Relaxed structures from a DFT study of an adlayer of PhEt on Ru(0001)

They can include metastable forms and reference structures, such as a clean host or a free molecule. Learned potentials proposed many of the starting structures, and made any amorphous part.

A slab (C24H30Ru64), relaxed in rev-vdW-DF2 with the first 32 atoms held:
118
Lattice="10.8425 0 0 -5.4212 9.3898 0 0 0 27.5" pbc="T T F"
Ru 0 1.565 6
Ru 2.711 1.565 6
Ru 5.421 1.565 6
Ru 8.132 1.565 6
Ru -1.355 3.912 6
Ru 1.355 3.912 6
Ru 4.066 3.912 6
Ru 6.777 3.912 6
Ru -2.711 6.26 6
Ru 0 6.26 6
Ru 2.711 6.26 6
Ru 5.421 6.26 6
Ru -4.066 8.607 6
Ru -1.355 8.607 6
Ru 1.355 8.607 6
Ru 4.066 8.607 6
Ru 1.355 0.783 8.138
Ru 4.066 0.783 8.138
Ru 6.777 0.783 8.138
Ru 9.487 0.783 8.138
Ru 0 3.13 8.138
Ru 2.711 3.13 8.138
Ru 5.421 3.13 8.138
Ru 8.132 3.13 8.138
Ru -1.355 5.477 8.138
Ru 1.355 5.477 8.138
Ru 4.066 5.477 8.138
Ru 6.777 5.477 8.138
Ru -2.711 7.825 8.138
Ru 0 7.825 8.138
Ru 2.711 7.825 8.138
Ru 5.421 7.825 8.138
Ru -4.069 8.605 10.25
Ru -1.343 8.602 10.242
Ru 1.373 8.612 10.248
Ru 4.062 8.589 10.248
Ru 0.006 1.575 10.254
Ru 2.72 1.562 10.268
Ru 5.435 1.563 10.289
Ru 8.116 1.567 10.276
Ru -1.36 3.913 10.289
Ru 1.364 3.894 10.276
Ru 4.077 3.909 10.254
Ru 6.778 3.903 10.274
Ru -0.001 6.242 10.283
Ru -2.707 6.25 10.275
Ru 2.697 6.25 10.26
Ru 5.433 6.261 10.267
Ru 4.059 0.749 12.304
Ru 1.352 0.792 12.275
Ru -0.008 3.12 12.315
Ru 5.412 3.121 12.316
Ru 6.771 5.475 12.316
Ru 0.002 7.81 12.3
Ru 2.695 7.833 12.288
Ru 5.434 7.833 12.279
Ru 9.53 0.78 12.353
Ru -1.39 5.493 12.405
Ru 1.353 5.455 12.402
Ru 4.105 5.535 12.372
Ru -2.801 7.854 12.41
Ru 6.75 0.724 12.492
Ru 2.718 3.056 12.455
Ru 8.098 3.12 12.46
C -1.069 7.301 14.233
H 0.018 7.556 14.338
C -1.992 8.403 14.294
H 3.839 0.035 14.42
C 7.819 0.016 14.432
C 9.251 0.275 14.444
C 9.707 1.626 14.44
C 3.91 3.566 14.353
C 4.347 4.952 14.437
C 8.771 2.733 14.529
C 1.555 4.293 14.494
C 1.943 5.675 14.495
C 3.369 5.991 14.455
C 7.37 2.465 14.565
C 2.526 3.214 14.601
C -1.477 5.977 14.647
C -3.368 8.111 14.62
C 6.866 1.087 14.652
H 4.638 2.821 14.684
H -0.112 1.815 14.751
H 5.353 5.147 14.812
H 3.67 6.967 14.834
H 2.083 8.434 14.832
H 4.498 8.879 14.802
H -4.013 8.972 14.821
H 0.561 4.047 14.881
H 6.732 3.243 14.995
H -1.702 3.651 14.974
H -0.681 5.318 14.991
H 1.294 6.379 15.025
C -2.725 5.881 15.375
C -3.622 6.916 15.415
H 2.929 1.292 15.489
H 4.987 1.453 15.71
H 1.256 1.798 15.665
C 2.291 2.166 15.67
H 0.098 9.161 15.706
C 5.875 0.81 15.771
H 7.944 5.006 16.008
H 5.182 7.313 16.005
C 6.129 6.97 16.449
H 5.943 5.96 16.851
C 6.531 1.016 17.145
C 2.594 2.736 17.065
H 3.639 3.079 17.133
H -4.189 8.945 17.237
H 7.41 0.362 17.263
H 6.87 2.056 17.274
H 1.946 3.597 17.29
C -4.349 7.919 17.603
H 2.433 1.975 17.845
H 5.822 0.787 17.955
H -3.425 7.591 18.1
H 5.687 7.951 18.352

A slab (C24H30Ru64), relaxed in rev-vdW-DF2 with the first 32 atoms held:
118
Lattice="10.8425 0 0 -5.4212 9.3898 0 0 0 27.5" pbc="T T F"
Ru 0 1.565 6
Ru 2.711 1.565 6
Ru 5.421 1.565 6
Ru 8.132 1.565 6
Ru -1.355 3.912 6
Ru 1.355 3.912 6
Ru 4.066 3.912 6
Ru 6.777 3.912 6
Ru -2.711 6.26 6
Ru 0 6.26 6
Ru 2.711 6.26 6
Ru 5.421 6.26 6
Ru -4.066 8.607 6
Ru -1.355 8.607 6
Ru 1.355 8.607 6
Ru 4.066 8.607 6
Ru 1.355 0.783 8.138
Ru 4.066 0.783 8.138
Ru 6.777 0.783 8.138
Ru 9.487 0.783 8.138
Ru 0 3.13 8.138
Ru 2.711 3.13 8.138
Ru 5.421 3.13 8.138
Ru 8.132 3.13 8.138
Ru -1.355 5.477 8.138
Ru 1.355 5.477 8.138
Ru 4.066 5.477 8.138
Ru 6.777 5.477 8.138
Ru -2.711 7.825 8.138
Ru 0 7.825 8.138
Ru 2.711 7.825 8.138
Ru 5.421 7.825 8.138
Ru 0.007 1.559 10.282
Ru 2.73 1.552 10.28
Ru 5.432 1.569 10.266
Ru 8.132 1.556 10.255
Ru -1.354 3.899 10.251
Ru 1.353 3.9 10.279
Ru 4.054 3.911 10.262
Ru 6.793 3.921 10.267
Ru -2.708 6.264 10.252
Ru 0.002 6.254 10.264
Ru 2.719 6.253 10.287
Ru 5.42 6.251 10.262
Ru -4.05 8.614 10.267
Ru -1.342 8.606 10.265
Ru 1.372 8.608 10.271
Ru 4.063 8.603 10.267
Ru 1.366 0.773 12.313
Ru 6.789 0.786 12.307
Ru -0.034 3.112 12.319
Ru 8.137 3.153 12.296
Ru 1.321 5.479 12.315
Ru 4.075 5.474 12.312
Ru 6.814 5.489 12.292
Ru -2.693 7.816 12.291
Ru 0.016 7.844 12.286
Ru 9.461 0.789 12.417
Ru 2.675 3.128 12.428
Ru 5.469 3.197 12.385
Ru -1.356 5.482 12.434
Ru 5.467 7.83 12.387
Ru 4.098 0.726 12.472
Ru 2.699 7.778 12.461
H 0.787 5.508 14.301
C 4.685 3.797 14.45
C -0.265 5.116 14.38
C 8.577 0.192 14.513
C 9.973 0.503 14.512
C 5.123 1.35 14.468
C 2.788 2.164 14.497
C 5.618 2.713 14.476
C 3.246 3.526 14.498
H -1.075 7.141 14.537
C 3.695 7.16 14.492
C 5.117 7.455 14.498
C 5.527 8.822 14.463
C 3.725 1.042 14.608
C -1.311 6.08 14.615
C 2.703 8.194 14.618
H 5.037 4.76 14.825
H -4.315 9.065 14.807
H 5.812 0.6 14.851
H 7.908 0.97 14.891
H -0.547 1.447 14.934
H 1.794 1.974 14.907
H 6.626 2.891 14.859
H 3.395 6.181 14.873
H 5.798 6.699 14.892
H 0.455 3.152 14.966
C -0.391 3.837 15.026
H 2.603 4.281 14.963
H 0.581 8.195 15.022
H -2.72 8.561 15.077
C -2.414 5.725 15.451
C 1.517 7.88 15.507
H 1.441 6.788 15.611
C -2.04 9.286 15.551
H -3.154 6.498 15.681
H -1.118 8.724 15.749
C -1.459 3.556 15.859
C -2.491 4.503 16.092
H -1.498 2.598 16.387
H 1.83 0.834 16.803
H 7.036 0.202 16.883
C 2.817 0.356 16.901
H 6.372 4.785 16.882
C 1.626 8.491 16.91
H 7.031 3.165 17.142
C 7.295 4.237 17.136
H 3.493 1.083 17.379
H 2.562 8.179 17.4
H 0.785 8.164 17.541
H -2.719 8.888 17.581
C 7.762 4.65 18.539
H -2.852 5.726 18.57
H -2.167 4.107 18.823
H 6.988 4.439 19.293

A slab (C24H30Ru64), relaxed in rev-vdW-DF2 with the first 32 atoms held:
118
Lattice="10.8425 0 0 -5.4212 9.3898 0 0 0 27.5" pbc="T T F"
Ru 0 1.565 6
Ru 2.711 1.565 6
Ru 5.421 1.565 6
Ru 8.132 1.565 6
Ru -1.355 3.912 6
Ru 1.355 3.912 6
Ru 4.066 3.912 6
Ru 6.777 3.912 6
Ru -2.711 6.26 6
Ru 0 6.26 6
Ru 2.711 6.26 6
Ru 5.421 6.26 6
Ru -4.066 8.607 6
Ru -1.355 8.607 6
Ru 1.355 8.607 6
Ru 4.066 8.607 6
Ru 1.355 0.783 8.138
Ru 4.066 0.783 8.138
Ru 6.777 0.783 8.138
Ru 9.487 0.783 8.138
Ru 0 3.13 8.138
Ru 2.711 3.13 8.138
Ru 5.421 3.13 8.138
Ru 8.132 3.13 8.138
Ru -1.355 5.477 8.138
Ru 1.355 5.477 8.138
Ru 4.066 5.477 8.138
Ru 6.777 5.477 8.138
Ru -2.711 7.825 8.138
Ru 0 7.825 8.138
Ru 2.711 7.825 8.138
Ru 5.421 7.825 8.138
Ru 0.011 1.575 10.249
Ru -4.075 8.607 10.245
Ru -1.338 8.609 10.235
Ru 4.063 8.596 10.245
Ru 2.725 1.568 10.28
Ru 5.441 1.565 10.284
Ru 8.117 1.565 10.281
Ru -1.358 3.902 10.258
Ru 1.368 3.896 10.282
Ru 4.078 3.912 10.254
Ru 6.782 3.906 10.279
Ru -2.702 6.243 10.264
Ru 0 6.242 10.279
Ru 2.7 6.256 10.263
Ru 5.436 6.262 10.269
Ru 1.36 8.611 10.254
Ru 1.343 0.784 12.279
Ru 4.074 0.753 12.32
Ru 9.532 0.781 12.348
Ru -0.017 3.125 12.305
Ru 5.413 3.119 12.317
Ru 6.788 5.49 12.324
Ru -2.784 7.85 12.345
Ru -0.041 7.789 12.332
Ru 2.695 7.834 12.289
Ru 5.423 7.839 12.276
Ru 2.716 3.065 12.448
Ru -1.378 5.503 12.375
Ru 1.36 5.465 12.396
Ru 4.115 5.539 12.37
Ru 6.765 0.74 12.515
Ru 8.099 3.123 12.459
C -1.775 8.514 14.186
H 3.968 0.194 14.32
C 3.97 3.595 14.326
C -0.744 7.494 14.348
C 9.246 0.296 14.443
C 9.772 1.623 14.435
C 4.39 4.982 14.438
C 7.802 0.099 14.45
C 8.892 2.776 14.512
C 1.611 4.286 14.487
C 1.982 5.671 14.488
C 3.401 6.008 14.463
C -1.283 6.105 14.501
C -3.16 8.223 14.51
C 7.479 2.574 14.568
H 4.714 2.848 14.619
C 2.593 3.217 14.593
C 6.911 1.219 14.682
H -3.807 9.09 14.695
H -0.039 1.759 14.75
H 5.398 5.184 14.805
H 3.684 6.987 14.848
H 4.464 8.877 14.806
H -1.534 3.692 14.923
H 0.617 4.032 14.869
H -0.538 5.421 14.917
H 2.031 8.533 14.859
H 6.884 3.379 15.011
H 1.314 6.377 14.98
H 0.103 7.764 14.999
C -2.546 5.997 15.237
C -3.438 7.029 15.301
H 3.067 1.338 15.537
H 1.365 1.765 15.653
C 2.381 2.183 15.679
H 5.434 0.075 15.8
H 5.349 7.389 15.838
C 5.96 1.037 15.858
H 5.19 1.82 15.887
H -2.725 5.108 15.852
C 6.294 7.074 16.312
H 6.121 6.064 16.72
C 2.616 2.799 17.067
H 3.635 3.209 17.149
H -4.095 9.068 17.095
H 7.488 0.29 17.235
C 6.737 1.093 17.184
H 7.265 2.053 17.296
H 1.91 3.622 17.259
C -4.24 8.042 17.465
H 2.486 2.046 17.859
H 6.054 0.977 18.039
H -3.321 7.741 17.988
H 5.777 8.062 18.193

A slab (C32H40Ru64), relaxed in rev-vdW-DF2 with the first 32 atoms held:
136
Lattice="10.8425 0 0 -5.4212 9.3898 0 0 0 27.5" pbc="T T F"
Ru 0 1.565 6
Ru 2.711 1.565 6
Ru 5.421 1.565 6
Ru 8.132 1.565 6
Ru -1.355 3.912 6
Ru 1.355 3.912 6
Ru 4.066 3.912 6
Ru 6.777 3.912 6
Ru -2.711 6.26 6
Ru 0 6.26 6
Ru 2.711 6.26 6
Ru 5.421 6.26 6
Ru -4.066 8.607 6
Ru -1.355 8.607 6
Ru 1.355 8.607 6
Ru 4.066 8.607 6
Ru 1.355 0.783 8.138
Ru 4.066 0.783 8.138
Ru 6.777 0.783 8.138
Ru 9.487 0.783 8.138
Ru 0 3.13 8.138
Ru 2.711 3.13 8.138
Ru 5.421 3.13 8.138
Ru 8.132 3.13 8.138
Ru -1.355 5.477 8.138
Ru 1.355 5.477 8.138
Ru 4.066 5.477 8.138
Ru 6.777 5.477 8.138
Ru -2.711 7.825 8.138
Ru 0 7.825 8.138
Ru 2.711 7.825 8.138
Ru 5.421 7.825 8.138
Ru 0.009 1.553 10.267
Ru 2.716 1.553 10.279
Ru 5.43 1.553 10.267
Ru 8.137 1.553 10.28
Ru -1.342 3.928 10.268
Ru 1.363 3.915 10.265
Ru 4.08 3.927 10.268
Ru 6.784 3.915 10.264
Ru -2.705 6.247 10.28
Ru 0.009 6.248 10.267
Ru 2.716 6.247 10.28
Ru 5.43 6.248 10.267
Ru -4.059 8.61 10.264
Ru -1.342 8.622 10.268
Ru 1.363 8.61 10.264
Ru 4.08 8.622 10.268
Ru 4.043 0.772 12.307
Ru 9.464 0.772 12.307
Ru 0 3.111 12.323
Ru 2.753 3.147 12.332
Ru 5.421 3.111 12.324
Ru 8.174 3.147 12.332
Ru -1.378 5.467 12.308
Ru 4.043 5.467 12.308
Ru -2.668 7.841 12.332
Ru 0 7.806 12.323
Ru 2.753 7.841 12.332
Ru 5.421 7.806 12.323
Ru 1.346 0.805 12.434
Ru 6.768 0.806 12.434
Ru 1.346 5.5 12.435
Ru 6.768 5.5 12.435
C 1.033 2.149 14.228
C 6.453 2.146 14.231
H 0.192 2.957 14.188
H 5.611 2.953 14.189
C 1.043 6.85 14.23
C 6.462 6.846 14.23
H 5.618 7.65 14.19
H 0.199 7.653 14.19
H 2.6 3.707 14.312
H 8.018 3.708 14.306
H -2.821 8.412 14.312
H 2.601 8.417 14.315
C 2.34 2.651 14.583
C 7.761 2.651 14.579
C -3.074 7.355 14.582
C 2.348 7.36 14.585
H 10.441 0.576 14.741
H -0.384 5.272 14.747
H 5.035 5.27 14.748
H 5.022 0.573 14.752
C 0.626 0.926 14.874
C 6.048 0.928 14.886
C 0.643 5.625 14.876
C 6.062 5.622 14.877
C 3.092 2.058 15.603
C 8.517 2.063 15.598
C -2.316 6.762 15.596
C 3.106 6.767 15.599
C 1.389 0.39 15.925
C 6.815 0.396 15.935
H -1.364 2.51 15.867
H 4.052 2.504 15.879
C 1.412 5.09 15.923
C 6.831 5.088 15.924
H -1.356 7.21 15.867
H 4.065 7.216 15.872
C 2.607 0.96 16.325
C 8.035 0.968 16.328
C -2.792 5.66 16.318
C 2.63 5.663 16.32
H 1.025 4.226 16.473
H 6.445 4.224 16.474
H -4.424 8.917 16.474
H 1.006 8.925 16.488
C 3.329 0.452 17.546
C 8.764 0.465 17.546
H 4.372 0.807 17.529
H 9.811 0.811 17.516
H -2.028 4.05 17.513
H 3.379 4.052 17.523
C -2.061 5.153 17.534
C 3.36 5.156 17.535
H -1.016 5.506 17.506
H 4.408 5.497 17.502
H -2.058 8.739 17.523
H 3.368 8.751 17.533
C -2.722 5.606 18.844
C 2.709 5.627 18.845
H 1.617 0.535 18.902
H 7.067 0.577 18.92
C 2.653 0.901 18.851
C 8.107 0.934 18.854
H 2.622 2 18.918
H 8.087 2.033 18.91
H 7.083 5.243 18.907
H 1.667 5.277 18.914
H -2.75 6.705 18.909
H 2.694 6.727 18.902
H 3.194 0.52 19.73
H 8.654 0.555 19.73
H -2.174 5.225 19.719
H 3.256 5.246 19.72

A slab (C32H40Ru64), relaxed in rev-vdW-DF2 with the first 32 atoms held:
136
Lattice="10.8425 0 0 -5.4212 9.3898 0 0 0 27.5" pbc="T T F"
Ru 0 1.565 6
Ru 2.711 1.565 6
Ru 5.421 1.565 6
Ru 8.132 1.565 6
Ru -1.355 3.912 6
Ru 1.355 3.912 6
Ru 4.066 3.912 6
Ru 6.777 3.912 6
Ru -2.711 6.26 6
Ru 0 6.26 6
Ru 2.711 6.26 6
Ru 5.421 6.26 6
Ru -4.066 8.607 6
Ru -1.355 8.607 6
Ru 1.355 8.607 6
Ru 4.066 8.607 6
Ru 1.355 0.783 8.138
Ru 4.066 0.783 8.138
Ru 6.777 0.783 8.138
Ru 9.487 0.783 8.138
Ru 0 3.13 8.138
Ru 2.711 3.13 8.138
Ru 5.421 3.13 8.138
Ru 8.132 3.13 8.138
Ru -1.355 5.477 8.138
Ru 1.355 5.477 8.138
Ru 4.066 5.477 8.138
Ru 6.777 5.477 8.138
Ru -2.711 7.825 8.138
Ru 0 7.825 8.138
Ru 2.711 7.825 8.138
Ru 5.421 7.825 8.138
Ru 0.009 1.552 10.265
Ru 2.717 1.553 10.279
Ru 5.429 1.553 10.266
Ru 8.138 1.552 10.278
Ru -1.343 3.928 10.268
Ru 1.362 3.915 10.266
Ru 4.08 3.928 10.267
Ru 6.785 3.916 10.268
Ru -2.706 6.247 10.28
Ru 0.009 6.247 10.268
Ru 2.715 6.246 10.281
Ru 5.429 6.248 10.267
Ru -4.058 8.609 10.263
Ru -1.341 8.62 10.27
Ru 1.362 8.609 10.263
Ru 4.079 8.621 10.267
Ru 4.041 0.773 12.307
Ru 9.464 0.771 12.306
Ru -0.003 3.108 12.325
Ru 2.752 3.15 12.335
Ru 5.422 3.11 12.325
Ru 8.174 3.147 12.334
Ru -1.378 5.465 12.309
Ru 4.044 5.468 12.309
Ru -2.669 7.837 12.33
Ru -0.001 7.804 12.322
Ru 2.752 7.839 12.33
Ru 5.423 7.811 12.322
Ru 1.349 0.812 12.428
Ru 6.769 0.806 12.433
Ru 1.344 5.496 12.437
Ru 6.764 5.493 12.438
C 0.995 2.123 14.237
C 6.43 2.129 14.227
H 5.595 2.947 14.186
H 0.171 2.951 14.185
C 1.056 6.849 14.236
C 6.495 6.891 14.215
H 0.207 7.641 14.197
H 5.639 7.681 14.187
H 2.593 3.656 14.286
H 8.018 3.667 14.315
H 2.602 8.427 14.317
H -2.82 8.477 14.358
C 2.318 2.6 14.566
C 7.739 2.617 14.594
C -3.061 7.419 14.608
C 2.361 7.365 14.578
H 4.982 0.562 14.722
H 5.076 5.3 14.711
H 10.381 0.581 14.774
H -0.359 5.266 14.764
C 6.109 5.641 14.823
C 0.561 0.935 14.926
C 6.009 0.909 14.869
C 0.669 5.618 14.88
C 3.06 2.019 15.602
C 8.465 2.029 15.634
C -2.3 6.804 15.603
C 3.141 6.762 15.57
H 4.106 7.207 15.827
C 6.753 0.368 15.931
H 4.034 2.446 15.858
H -1.42 2.468 15.924
C 1.458 5.078 15.909
C 6.875 5.096 15.873
H -1.354 7.265 15.904
C 1.314 0.408 15.982
C 2.682 5.649 16.288
C -2.759 5.667 16.289
C 7.963 0.937 16.356
C 2.551 0.959 16.36
H 6.475 4.229 16.403
H 1.084 4.21 16.462
H 0.926 8.893 16.465
H -4.51 8.953 16.55
H -1.242 4.35 17.043
H 3.661 8.78 17.337
H 3.507 4.029 17.429
C -1.952 5.103 17.435
H 4.335 0.728 17.525
C 3.441 5.13 17.482
H 4.474 5.514 17.455
C 8.699 0.403 17.56
C 3.266 0.464 17.589
H -2.216 8.753 17.633
H 9.585 1.034 17.745
H -1.32 5.909 17.846
H 7.516 3.583 18.197
C 8.069 4.464 18.555
H 1.559 9.047 18.693
C 7.84 0.33 18.828
C 2.78 5.526 18.81
C 2.672 1.049 18.88
H 2.74 2.148 18.88
H 1.753 5.133 18.871
H 2.725 6.621 18.908
H 1.609 0.781 18.978
H 7.339 5.177 18.968
H 7.449 1.322 19.099
H -2.118 4.13 19.373
H 3.346 5.133 19.668
H 3.006 9.34 19.678
H 3.203 0.673 19.767
